Relaxed structures from a DFT study of GeH4 adsorbed on bare Ta(110)

They can include metastable forms and reference structures, such as a clean host or a free molecule. Learned potentials proposed many of the starting structures, and made any amorphous part.

A slab (GeH4Ta64), relaxed in r2SCAN+rVV10 with the first 32 atoms held:
69
Lattice="11.4097 0 0 -3.8032 10.7572 0 0 0 24" pbc="T T F"
Ta 0.951 1.345 5
Ta 3.803 1.345 5
Ta 6.656 1.345 5
Ta 9.508 1.345 5
Ta 0 4.034 5
Ta 2.852 4.034 5
Ta 5.705 4.034 5
Ta 8.557 4.034 5
Ta -0.951 6.723 5
Ta 1.902 6.723 5
Ta 4.754 6.723 5
Ta 7.606 6.723 5
Ta -1.902 9.412 5
Ta 0.951 9.412 5
Ta 3.803 9.412 5
Ta 6.656 9.412 5
Ta 0 0 7.329
Ta 2.852 0 7.329
Ta 5.705 0 7.329
Ta 8.557 0 7.329
Ta -0.951 2.689 7.329
Ta 1.902 2.689 7.329
Ta 4.754 2.689 7.329
Ta 7.606 2.689 7.329
Ta -1.902 5.379 7.329
Ta 0.951 5.379 7.329
Ta 3.803 5.379 7.329
Ta 6.656 5.379 7.329
Ta -2.852 8.068 7.329
Ta 0 8.068 7.329
Ta 2.852 8.068 7.329
Ta 5.705 8.068 7.329
Ta 0.001 4.032 9.645
Ta 2.848 4.029 9.647
Ta 5.692 4.03 9.647
Ta 8.558 4.037 9.614
Ta -0.953 6.727 9.627
Ta 1.893 6.713 9.625
Ta 7.615 6.734 9.62
Ta -1.903 9.413 9.633
Ta 0.956 9.425 9.648
Ta 3.82 9.4 9.638
Ta 6.66 9.411 9.647
Ta 0.949 1.342 9.656
Ta 6.656 1.339 9.7
Ta 9.514 1.335 9.67
Ta 3.803 1.359 9.656
Ta 4.753 6.716 9.661
Ta 2.818 0.032 11.893
Ta -0.901 2.663 11.897
Ta 1.868 2.727 11.885
Ta 7.698 2.844 11.928
Ta -1.897 5.384 11.871
Ta 0.945 5.398 11.89
Ta 3.752 5.361 11.892
Ta 6.614 5.425 11.867
Ta 2.888 8.012 11.865
Ta 5.759 8.046 11.895
Ta -2.839 8.069 11.877
Ta -0.021 8.057 11.874
Ta 7.613 10.723 11.901
Ta 4.809 2.667 12.024
Ta 1.848 10.669 11.972
Ta 4.75 10.691 11.976
H 3.275 9.621 12.932
H 4.228 0.918 12.974
H 6.256 3.817 12.951
Ge 6.914 1.335 13.773
H 6.657 1.234 15.276

A slab (GeH4Ta64), relaxed in r2SCAN+rVV10 with the first 32 atoms held:
69
Lattice="11.4097 0 0 -3.8032 10.7572 0 0 0 24" pbc="T T F"
Ta 0.951 1.345 5
Ta 3.803 1.345 5
Ta 6.656 1.345 5
Ta 9.508 1.345 5
Ta 0 4.034 5
Ta 2.852 4.034 5
Ta 5.705 4.034 5
Ta 8.557 4.034 5
Ta -0.951 6.723 5
Ta 1.902 6.723 5
Ta 4.754 6.723 5
Ta 7.606 6.723 5
Ta -1.902 9.412 5
Ta 0.951 9.412 5
Ta 3.803 9.412 5
Ta 6.656 9.412 5
Ta 0 0 7.329
Ta 2.852 0 7.329
Ta 5.705 0 7.329
Ta 8.557 0 7.329
Ta -0.951 2.689 7.329
Ta 1.902 2.689 7.329
Ta 4.754 2.689 7.329
Ta 7.606 2.689 7.329
Ta -1.902 5.379 7.329
Ta 0.951 5.379 7.329
Ta 3.803 5.379 7.329
Ta 6.656 5.379 7.329
Ta -2.852 8.068 7.329
Ta 0 8.068 7.329
Ta 2.852 8.068 7.329
Ta 5.705 8.068 7.329
Ta 6.652 1.333 9.635
Ta 9.498 1.348 9.632
Ta 0.936 1.352 9.642
Ta -0.015 4.032 9.632
Ta 5.716 4.021 9.646
Ta 8.551 4.037 9.639
Ta 4.776 6.707 9.643
Ta -1.914 9.418 9.638
Ta 3.816 9.414 9.623
Ta 6.655 9.41 9.638
Ta 3.803 1.353 9.653
Ta 2.858 4.028 9.653
Ta -0.938 6.75 9.69
Ta 1.915 6.715 9.67
Ta 7.615 6.726 9.65
Ta 0.945 9.405 9.665
Ta 2.739 0.04 11.85
Ta 11.332 0.03 11.894
Ta 1.931 2.674 11.887
Ta 4.795 2.677 11.911
Ta 7.594 2.655 11.863
Ta 10.436 2.712 11.92
Ta 0.871 5.248 11.939
Ta 3.851 5.319 11.935
Ta 6.675 5.339 11.906
Ta 9.454 5.429 11.877
Ta 5.784 8.026 11.894
Ta -2.857 8.136 11.89
Ta 2.992 8.094 11.877
Ta 1.865 10.746 11.928
Ta 4.76 10.745 11.879
Ta 0.089 8.093 12.028
H -0.617 4.404 12.987
H 1.76 9.029 12.966
H 0.233 9.942 12.963
Ge 2.094 6.516 13.757
H 2.123 6.745 15.27

A slab (GeH4Ta64), relaxed in rev-vdW-DF2 with the first 32 atoms held:
69
Lattice="11.4314 0 0 -3.8105 10.7776 0 0 0 24.0456" pbc="T T F"
Ta 0.953 1.348 5.009
Ta 3.81 1.348 5.009
Ta 6.669 1.348 5.009
Ta 9.526 1.348 5.009
Ta 0 4.042 5.009
Ta 2.857 4.042 5.009
Ta 5.716 4.042 5.009
Ta 8.573 4.042 5.009
Ta -0.953 6.736 5.009
Ta 1.906 6.736 5.009
Ta 4.763 6.736 5.009
Ta 7.621 6.736 5.009
Ta -1.906 9.43 5.009
Ta 0.953 9.43 5.009
Ta 3.81 9.43 5.009
Ta 6.669 9.43 5.009
Ta 0 0 7.343
Ta 2.857 0 7.343
Ta 5.716 0 7.343
Ta 8.573 0 7.343
Ta -0.953 2.694 7.343
Ta 1.906 2.694 7.343
Ta 4.763 2.694 7.343
Ta 7.621 2.694 7.343
Ta -1.906 5.389 7.343
Ta 0.953 5.389 7.343
Ta 3.81 5.389 7.343
Ta 6.669 5.389 7.343
Ta -2.857 8.083 7.343
Ta 0 8.083 7.343
Ta 2.857 8.083 7.343
Ta 5.716 8.083 7.343
Ta -1.922 9.425 9.628
Ta 6.662 9.429 9.648
Ta 6.685 1.337 9.673
Ta 9.544 1.339 9.667
Ta 0.96 1.359 9.675
Ta 3.809 1.356 9.697
Ta 0.002 4.046 9.659
Ta 2.858 4.048 9.682
Ta 5.724 4.05 9.653
Ta 8.589 4.035 9.661
Ta -0.967 6.737 9.656
Ta 1.897 6.74 9.676
Ta 4.752 6.739 9.672
Ta 7.61 6.732 9.651
Ta 0.954 9.431 9.672
Ta 3.813 9.427 9.673
Ta 11.407 0.005 11.888
Ta 7.729 2.643 11.893
Ta -0.914 2.71 11.911
Ta 0.878 5.404 11.899
Ta 6.664 5.372 11.936
Ta 9.51 5.397 11.914
Ta -0.038 8.073 11.907
Ta 2.828 8.129 11.901
Ta 5.695 8.056 11.93
Ta 8.549 8.084 11.886
Ta -1.04 10.677 11.911
Ta 4.795 10.731 11.92
Ta 5.686 0.024 11.952
Ta 1.981 2.717 12.001
Ta 4.879 2.805 11.968
Ta 3.748 5.441 11.994
H 6.39 3.664 13
H 2.255 4.49 13.008
H 5.289 6.354 13.006
Ge 3.805 1.334 13.795
H 3.844 1.322 15.342

A slab (GeH4Ta64), relaxed in vdW-DF2 with the first 32 atoms held:
69
Lattice="11.7143 0 0 -3.9048 11.0444 0 0 0 24.6408" pbc="T T F"
Ta 0.976 1.381 5.133
Ta 3.905 1.381 5.133
Ta 6.834 1.381 5.133
Ta 9.762 1.381 5.133
Ta 0 4.142 5.133
Ta 2.928 4.142 5.133
Ta 5.857 4.142 5.133
Ta 8.786 4.142 5.133
Ta -0.976 6.902 5.133
Ta 1.953 6.902 5.133
Ta 4.881 6.902 5.133
Ta 7.809 6.902 5.133
Ta -1.953 9.663 5.133
Ta 0.976 9.663 5.133
Ta 3.905 9.663 5.133
Ta 6.834 9.663 5.133
Ta 0 0 7.525
Ta 2.928 0 7.525
Ta 5.857 0 7.525
Ta 8.786 0 7.525
Ta -0.976 2.761 7.525
Ta 1.953 2.761 7.525
Ta 4.881 2.761 7.525
Ta 7.809 2.761 7.525
Ta -1.953 5.523 7.525
Ta 0.976 5.523 7.525
Ta 3.905 5.523 7.525
Ta 6.834 5.523 7.525
Ta -2.928 8.283 7.525
Ta 0 8.283 7.525
Ta 2.928 8.283 7.525
Ta 5.857 8.283 7.525
Ta 0.986 1.392 9.917
Ta 3.903 1.39 9.943
Ta 6.85 1.372 9.909
Ta 9.78 1.371 9.909
Ta 0.004 4.146 9.894
Ta 2.932 4.148 9.918
Ta 8.803 4.135 9.899
Ta 5.867 4.151 9.886
Ta -0.992 6.904 9.893
Ta 1.943 6.906 9.913
Ta 4.871 6.905 9.909
Ta 7.799 6.899 9.892
Ta -1.97 9.66 9.867
Ta 0.974 9.665 9.911
Ta 3.906 9.661 9.908
Ta 6.825 9.66 9.889
Ta 5.829 0.025 12.233
Ta 11.682 0.002 12.173
Ta 7.932 2.708 12.177
Ta -0.928 2.78 12.197
Ta 0.899 5.535 12.184
Ta 6.827 5.496 12.222
Ta 9.748 5.531 12.201
Ta 5.836 8.242 12.223
Ta -0.043 8.264 12.194
Ta 2.895 8.34 12.182
Ta 8.763 8.29 12.173
Ta -1.074 10.94 12.22
Ta 4.905 10.989 12.21
Ta 2.038 2.793 12.286
Ta 5.007 2.876 12.267
Ta 3.843 5.579 12.281
H 6.567 3.745 13.281
H 2.31 4.616 13.286
H 5.433 6.49 13.292
Ge 3.902 1.371 14.129
H 3.948 1.371 15.685

A slab (GeH4Ta64), relaxed in RPBE with the first 32 atoms held:
69
Lattice="11.5683 0 0 -3.8561 10.9067 0 0 0 24.3336" pbc="T T F"
Ta 0.964 1.364 5.069
Ta 3.856 1.364 5.069
Ta 6.748 1.364 5.069
Ta 9.64 1.364 5.069
Ta 0 4.09 5.069
Ta 2.892 4.09 5.069
Ta 5.784 4.09 5.069
Ta 8.676 4.09 5.069
Ta -0.964 6.816 5.069
Ta 1.928 6.816 5.069
Ta 4.82 6.816 5.069
Ta 7.712 6.816 5.069
Ta -1.928 9.543 5.069
Ta 0.964 9.543 5.069
Ta 3.856 9.543 5.069
Ta 6.748 9.543 5.069
Ta 0 0 7.431
Ta 2.892 0 7.431
Ta 5.784 0 7.431
Ta 8.676 0 7.431
Ta -0.964 2.726 7.431
Ta 1.928 2.726 7.431
Ta 4.82 2.726 7.431
Ta 7.712 2.726 7.431
Ta -1.928 5.454 7.431
Ta 0.964 5.454 7.431
Ta 3.856 5.454 7.431
Ta 6.748 5.454 7.431
Ta -2.892 8.18 7.431
Ta 0 8.18 7.431
Ta 2.892 8.18 7.431
Ta 5.784 8.18 7.431
Ta -1.946 9.538 9.745
Ta 0.973 1.376 9.797
Ta 3.856 1.373 9.816
Ta 6.764 1.354 9.788
Ta 9.657 1.355 9.786
Ta 0.001 4.095 9.773
Ta 2.895 4.097 9.795
Ta 5.793 4.099 9.764
Ta 8.692 4.084 9.775
Ta -0.978 6.817 9.771
Ta 1.919 6.821 9.789
Ta 4.808 6.819 9.785
Ta 7.702 6.812 9.769
Ta 0.962 9.544 9.79
Ta 3.858 9.54 9.786
Ta 6.74 9.54 9.768
Ta 11.538 0.005 12.024
Ta -0.925 2.744 12.043
Ta 7.819 2.684 12.024
Ta 0.896 5.462 12.03
Ta 9.629 5.461 12.046
Ta -0.04 8.161 12.043
Ta 2.862 8.232 12.028
Ta 8.655 8.184 12.02
Ta 5.747 0.029 12.088
Ta 2.016 2.755 12.139
Ta 4.942 2.838 12.106
Ta 6.734 5.434 12.066
Ta 3.794 5.508 12.123
Ta 5.76 8.145 12.067
Ta -1.057 10.801 12.054
Ta 4.848 10.858 12.053
H 6.473 3.709 13.133
H 2.283 4.549 13.144
H 5.357 6.423 13.141
Ge 3.848 1.351 13.944
H 3.89 1.344 15.496
